Relaxed structures: amorphous Si81Ca19 oxynitride with 73% N

A learned potential made each cell by melting and quenching, and DFT then relaxed it at 0 K.

A cell of the glass, with its volume free (Ca9N42O16Si35), relaxed in r2SCAN+rVV10:
102
Lattice="10.6764 0 0 0 10.6764 0 0 0 10.6764" pbc="T T T"
N 2.086 8.815 0.009
Ca 2.476 0.543 0.366
N 9.645 3.471 0.408
Si 7.95 3.878 0.449
Ca 8.936 1.133 0.547
N 7.335 5.439 0.56
N 4.547 7.93 0.696
Si 0.463 9.176 0.663
O 5.94 0.434 0.799
N 0.323 0.128 1.116
N 4.165 2.315 1.32
O 0.708 5.292 1.27
Ca 5.083 5.628 1.412
Si 3.067 8.355 1.416
N 8.078 8.961 1.542
N 7.217 2.829 1.712
Si 10.668 3.834 1.718
Si 5.81 1.754 1.851
N 10.641 7.996 1.87
O 2.477 6.955 1.969
N 1.288 2.641 2.133
Si 0.924 6.63 2.208
N 3.145 9.771 2.247
Ca 5.759 9.344 2.265
Si 0.315 1.155 2.514
Si 2.99 2.785 2.593
Si 9.081 8.193 2.716
O 3.389 4.402 2.832
N 9.373 1.514 2.898
N 9.618 4.22 3.029
Si 8.458 2.93 3.145
N 5.854 0.88 3.278
N 8.544 6.712 3.563
N 1.124 0.346 3.769
N 0.667 6.26 3.819
Si 2.474 9.912 3.753
N 3.328 1.888 4.138
Si 9.821 5.504 4.165
O 5.907 7.751 4.219
N 9.267 9.146 4.192
Si 3.443 4.99 4.395
N 3.378 6.749 4.439
Si 4.707 0.759 4.484
Si 0.113 9.88 4.513
N 7.629 3.058 4.622
N 1.456 8.787 4.613
Si 7.333 6.958 4.724
N 3.954 9.819 4.673
Ca 7.642 0.8 4.944
Si 1.693 7.149 4.884
N 4.856 4.264 5.041
Si 4.402 8.095 5.002
N 2.104 4.191 5.216
Si 6.529 4.029 5.362
O 7.054 5.572 5.469
Si 2.492 2.528 5.556
N 10.053 5.091 5.775
O 5.433 0.867 5.919
N 10.109 10.508 5.918
O 7.799 7.868 5.982
Si 8.989 9.057 6.065
Si 0.964 4.982 6.384
N 1.66 6.62 6.528
N 1.388 1.708 6.718
Si 4.553 3.96 6.723
N 4.284 8.069 6.662
O 7.788 10.021 6.886
N 3.509 2.664 6.971
Si 0.37 0.478 7.138
N 6.207 3.666 7.114
Ca 3.721 0.014 7.232
Ca 8.891 4.045 7.322
Si 3.229 6.862 7.275
O 9.776 8.392 7.405
N 3.937 5.304 7.457
O 7.685 1.722 7.686
Ca 6.308 8.272 7.812
N 0.983 4.146 7.887
O 1.272 9.882 7.937
Si 2.076 2.833 8.042
Si 8.235 0.285 8.169
N 9.894 0.364 8.452
Si 6.547 2.669 8.45
Si 10.477 9.336 8.537
O 6.066 6.139 8.844
O 8.757 5.663 8.851
Si 4.483 5.649 9.028
N 3.444 7.071 8.993
N 5.35 1.822 9.319
N 4.591 9.805 9.277
N 2.567 2.321 9.567
O 7.534 3.277 9.597
N 7.478 10.37 9.597
Ca 0.118 5.314 9.7
Si 7.485 6.131 9.73
O 7.522 7.79 9.733
Si 5.76 0.209 9.861
Si 3.751 8.446 9.921
N 9.988 8.833 10.07
Si 4.053 2.845 10.216
N 4.423 4.474 10.194
Si 8.285 8.942 10.555

A cell of the glass, with its volume free (Ca8N40O16Si34), relaxed in r2SCAN+rVV10:
98
Lattice="10.5551 0 0 0 10.5551 0 0 0 10.5551" pbc="T T T"
N 8.158 5.59 0.273
N 10.075 7.865 0.323
O 3.374 7.993 0.368
N 6.879 0.505 0.486
Si 1.159 4.308 0.514
O 0.293 2.73 0.595
Si 4.27 5.243 0.582
N 9.532 0.141 0.967
O 3.82 2.108 0.951
N 1.707 0.486 1.052
O 5.636 4.483 1.262
Si 0.246 1.245 1.441
Ca 6.103 2.359 1.485
N 4.322 10.216 1.461
Si 7.947 0.098 1.726
Si 3.161 0.889 1.851
O 3.623 6.023 1.867
Si 3.257 7.609 1.974
Si 10.522 7.777 1.952
O 0.963 4.68 2.069
Ca 7.378 6.624 2.205
N 1.669 8.029 2.339
N 7.19 9.281 2.511
Si 5.54 9.758 2.611
N 9.655 6.63 2.795
N 7.998 1.427 2.924
N 4.615 8.234 2.97
N 0.195 1.658 3.105
Si 10.323 5.14 3.099
O 10.172 9.055 3.07
N 8.922 4.114 3.214
N 2.878 1.374 3.477
Si 9.303 2.419 3.492
N 5.501 0.714 3.602
Si 1.089 8.764 3.794
Si 1.343 1.202 4.348
Si 6.891 1.501 4.273
Si 5.086 7.57 4.441
N 6.541 3.236 4.541
O 0.666 5.028 4.463
Ca 8.431 8.584 4.532
Si 4.133 1.086 4.616
N 6.621 7.035 4.691
N 1.46 10.086 4.717
Si 8.089 4.033 4.825
N 1.596 7.703 4.982
N 9.022 2.634 5.156
O 3.925 10.181 5.405
Si 1.235 6.132 5.516
O 7.299 0.568 5.558
N 4.024 7.632 5.665
Si 2.736 8.921 5.677
N 4.272 2.276 5.802
N 0.978 1.861 5.892
Si 5.496 3.45 5.941
N 8.09 5.25 6.056
Si 6.642 6.191 6.246
N 5.209 5.166 6.282
O 10.437 6.53 6.349
Si 10.059 2.523 6.461
N 2.365 5.483 6.55
Si 3.849 6.233 6.732
N 8.58 9.248 6.845
Ca 0.343 10.149 6.934
Si 7.943 0.291 7.058
O 6.539 3.015 7.145
Ca 2.417 3.257 7.115
Si 9.489 5.46 7.143
O 2.356 9.22 7.222
O 9.261 1.304 7.383
N 10.135 3.911 7.425
Ca 4.315 0.174 7.604
N 6.68 7.239 7.676
Si 8.21 8.065 8.054
N 3.884 6.953 8.239
N 6.742 0.661 8.291
N 9.208 6.669 8.435
Si 6.186 2.401 8.616
Ca 1.688 7.199 8.682
N 4.507 2.378 8.81
Si 5.374 7.272 8.87
O 2.035 1.892 9.331
N 0.461 10.027 9.273
Ca 9.312 3.242 9.518
N 8.23 9.105 9.474
N 5.521 8.939 9.604
O 3.209 10.23 9.569
Si 6.854 10.112 9.68
N 6.993 3.303 9.797
Si 1.733 0.325 9.884
Si 3.402 2.671 9.994
N 0.332 5.29 10.026
N 5.456 6.009 10.08
Si 9.522 6.301 10.126
Si 9.746 9.475 10.244
Si 6.725 4.855 10.419
N 2.902 4.257 10.532
Si 4.177 9.358 10.546

A cell of the glass, with its volume free (Ca8N42O15Si35), relaxed in r2SCAN+rVV10:
100
Lattice="10.5129 0 0 0 10.5129 0 0 0 10.5129" pbc="T T T"
N 0.756 4.242 0.288
N 3.763 4.924 0.301
N 4.216 10.477 0.322
Si 8.197 4.428 0.381
Ca 3.543 7.257 0.418
N 9.233 10.433 0.405
Ca 4.053 2.503 0.596
Si 0.046 6.331 0.561
N 1.536 9.356 0.607
N 1.51 1.6 0.736
N 6.538 4.631 0.743
Si 2.559 0.218 0.941
O 8.673 2.884 0.901
Si 2.186 4.836 1.015
O 9.908 7.876 1.033
O 9.107 5.592 1.182
N 6.801 9.19 1.181
Si 10.322 9.458 1.282
N 1.526 6.373 1.441
Si 5.232 9.597 1.619
N 4.306 8.288 2.194
Si 1.681 2.106 2.391
N 2.462 3.734 2.382
Si 6.222 4.262 2.433
N 2.971 0.921 2.523
Ca 8.195 7.644 2.472
Ca 10.083 4.12 2.686
N 5.032 2.917 2.812
O 5.485 0.218 2.87
N 5.052 5.45 2.91
N 9.898 9.661 2.887
N 7.709 4.193 3.154
Ca 1.744 8.191 3.155
N 0.279 2.033 3.253
Si 3.896 4.19 3.283
Si 4.649 7.071 3.314
Si 4.403 1.332 3.409
Ca 7.71 0.669 3.48
O 3.172 6.61 4.007
N 5.497 7.879 4.557
Si 9.828 9.371 4.554
Si 7.992 4.839 4.66
N 7.902 6.572 4.781
N 10.456 7.822 4.786
O 8.032 9.143 4.79
Si 0.057 1.651 4.866
N 3.522 4.246 4.927
N 3.867 1.378 5.032
N 9.742 4.949 4.952
O 2.801 8.972 4.981
O 9.015 2.241 5.22
Si 7 7.893 5.346
N 6.51 1.306 5.426
N 0.024 0.078 5.491
Si 2.988 5.796 5.476
Si 9.544 6.622 5.483
Si 3.005 2.755 5.606
Si 4.198 8.48 5.57
N 1.237 2.719 5.746
O 7.194 4.036 5.814
Si 7.559 2.432 6.017
Si 0.491 4.326 6.024
N 1.471 5.673 6.092
Si 5.124 0.814 6.236
O 4.914 9.709 6.297
N 3.803 7.033 6.512
Ca 1.401 8.106 6.557
O 6.686 7.809 6.943
O 3.834 2.783 6.975
N 9.334 6.851 7.212
N 10.147 4.142 7.487
Ca 1.015 0.855 7.642
N 7.721 2.344 7.714
N 5.228 0.906 8.034
O 3.346 5.022 8.087
Si 3.818 6.554 8.141
Si 9.608 5.535 8.324
Si 9.061 3.175 8.352
Si 3.616 3.446 8.41
Si 6.423 7.85 8.548
N 0.255 9.118 8.481
Si 9.538 7.975 8.603
N 2.752 10.083 8.557
Si 6.369 1.95 8.739
O 2.606 7.479 8.932
N 2.35 2.626 9.048
O 5.271 8.916 8.989
Si 4.349 10.278 9.016
N 5.38 6.432 9.058
N 5.258 3.351 9.174
N 8.468 4.552 9.236
N 7.929 8.499 9.193
N 10.022 2.094 9.3
Si 1.717 9 9.3
N 10.282 6.603 9.431
N 7.246 1.039 9.974
Si 1.021 2.756 10.032
Si 5.3 4.904 10.047
Si 7.669 9.814 10.394
Si 8.869 1.507 10.461

A cell of the glass, with its volume free (Ca8N42O15Si35), relaxed in r2SCAN+rVV10:
100
Lattice="10.7437 0 0 0 10.7437 0 0 0 10.7437" pbc="T T T"
N 8.841 1.792 0.123
Si 9.498 0.195 0.171
N 2.334 0.426 0.23
Si 7.394 2.756 0.173
N 8.186 9.819 0.243
O 5.959 2.006 0.305
Si 10.303 2.402 0.803
Ca 6.857 5.775 0.928
N 3.665 7.797 0.867
Si 5.028 8.873 0.94
O 8.907 7.099 1.119
Si 8.05 8.508 1.391
N 10.629 0.764 1.509
Si 0.633 5.074 1.513
N 6.415 8.04 1.454
N 7.44 3.651 1.617
Si 1.532 0.237 1.679
O 2.224 4.682 1.786
N 10.215 3.762 1.875
N 4.7 10.23 2.023
O 4.928 5.17 2.214
Si 2.672 7.884 2.186
Ca 5.415 2.848 2.322
N 1.969 9.395 2.539
Si 8.551 4.133 2.725
N 0.34 6.311 2.668
Si 3.435 5.091 2.774
Si 9.439 7.015 2.846
N 8.977 8.696 2.876
N 2.403 1.062 3.113
Si 3.32 10.298 3.126
N 8.261 5.757 3.227
N 3.108 6.775 3.442
Si 5.688 10.502 3.448
N 6.201 1.283 3.761
Ca 5.947 7.187 3.782
O 6.791 9.398 3.849
N 3.449 3.703 3.899
Ca 10.497 2.119 3.998
O 8.323 3.132 4.089
N 8.87 0.547 4.191
Si 8.419 9.697 4.168
Si 2.781 2.158 4.408
Si 0.411 5.837 4.392
N 4.318 9.854 4.415
Si 7.649 1.63 4.548
O 10.444 4.398 4.615
N 10.171 7.148 4.828
O 5.774 3.616 5.167
Si 3.019 6.62 5.198
Si 4.262 4.157 5.339
N 1.759 5.504 5.392
Ca 8.666 5.348 5.489
N 4.545 5.853 5.458
N 1.479 2.434 5.627
N 3.777 1.493 5.661
N 8.408 9.066 5.775
Si 4.25 10.595 5.929
O 2.791 7.87 6.155
Si 9.792 8.121 6.156
N 7.474 1.949 6.328
N 6.144 7.632 6.328
Si 1.664 4.092 6.44
Si 6.529 3.33 6.584
Si 2.358 1.284 6.745
Si 6.928 9.031 6.736
N 2.734 10.327 6.745
N 5.795 10.441 6.747
N 3.383 3.942 6.788
Si 5.622 6.17 6.809
N 7.014 4.921 6.998
N 0.226 8.967 7.048
O 9.105 6.972 7.237
Si 1.972 8.853 7.191
Si 6.431 1.149 7.479
N 5.5 2.642 7.821
N 0.864 4.22 7.912
Si 4.259 3.905 8.268
N 2.017 1.602 8.38
N 5.116 5.506 8.433
N 7.523 8.94 8.39
Si 8.519 7.611 8.633
Si 6.823 5.048 8.738
N 1.907 8.434 8.844
O 6.957 0.658 8.949
Si 0.284 8.965 8.864
Si 1.71 3.251 9.054
Ca 9.866 4.821 9.326
O 7.674 6.396 9.3
O 9.884 7.917 9.447
N 3.243 3.77 9.579
N 10.649 10.502 9.642
N 7.517 3.932 9.693
Si 7.027 9.933 9.684
Si 1.237 0.904 9.784
Ca 2.708 6.396 9.833
Ca 4.308 1.11 10.003
N 0.653 2.564 10.25
O 5.486 9.639 10.227
O 0.65 5.544 10.726
